Relaxed crystal structures

Nb2CuC (P63/mmc), relaxed in r2SCAN+rVV10:
{"group": "P6_3/mmc", "cell": {"a": 3.125, "c": 13.096}, "sites": [["Nb", "4f", "1/3", "2/3", 0.5928], ["Cu", "2c", "1/3", "2/3", 0.25], ["C", "2a", 0, 0, 0]]}

Cr2AlC (P63/mmc), relaxed in r2SCAN+rVV10:
{"group": "P6_3/mmc", "cell": {"a": 2.844, "c": 12.768}, "sites": [["Cr", "4f", "1/3", "2/3", 0.5859], ["Al", "2c", "1/3", "2/3", 0.25], ["C", "2a", 0, 0, 0]]}

Mo2AlC (P63/mmc), relaxed in r2SCAN+rVV10:
{"group": "P6_3/mmc", "cell": {"a": 3.004, "c": 13.441}, "sites": [["Mo", "4f", "1/3", "2/3", 0.5895], ["Al", "2c", "1/3", "2/3", 0.25], ["C", "2a", 0, 0, 0]]}

TiFe2C (P4/nmm), relaxed in r2SCAN+rVV10:
{"group": "P4/nmm", "origin": 2, "cell": {"a": 3.021, "c": 9.79}, "sites": [["C", "2c", 0.25, 0.25, 0.1091], ["Ti", "2c", 0.25, 0.25, 0.8928], ["Fe", "2c", 0.25, 0.25, 0.3044], ["Fe", "2c", 0.25, 0.25, 0.5701]]}

Ca2OsC (Immm), relaxed in r2SCAN+rVV10:
{"group": "Immm", "cell": {"a": 3.874, "b": 3.555, "c": 13.817}, "sites": [["Os", "2a", 0, 0, 0], ["C", "2b", 0, 0.5, 0.5], ["Ca", "4i", 0, 0, 0.3751]]}

ThMn2C (P4/nmm), relaxed in r2SCAN+rVV10:
{"group": "P4/nmm", "origin": 2, "cell": {"a": 3.864, "c": 9.114}, "sites": [["Mn", "2a", 0.75, 0.25, 0], ["Mn", "2c", 0.25, 0.25, 0.1661], ["C", "2c", 0.25, 0.25, 0.3727], ["Th", "2c", 0.25, 0.25, 0.6467]]}

UMn2C (P4/nmm), relaxed in r2SCAN+rVV10:
{"group": "P4/nmm", "origin": 2, "cell": {"a": 3.643, "c": 9.268}, "sites": [["Mn", "2a", 0.75, 0.25, 0], ["Mn", "2c", 0.25, 0.25, 0.1806], ["C", "2c", 0.25, 0.25, 0.3898], ["U", "2c", 0.25, 0.25, 0.6368]]}

Nb2AlC (R-3m), relaxed in r2SCAN+rVV10:
{"group": "R-3m", "cell": {"a": 3.109, "c": 21.132}, "sites": [["C", "3a", 0, 0, 0], ["Al", "3b", 0, 0, 0.5], ["Nb", "6c", 0, 0, 0.2755]]}

Ca2FeC (Immm), relaxed in r2SCAN+rVV10:
{"group": "Immm", "cell": {"a": 3.751, "b": 3.751, "c": 13.735}, "sites": [["Fe", "2a", 0, 0, 0], ["C", "2b", 0, 0.5, 0.5], ["Ca", "4i", 0, 0, 0.3776]]}
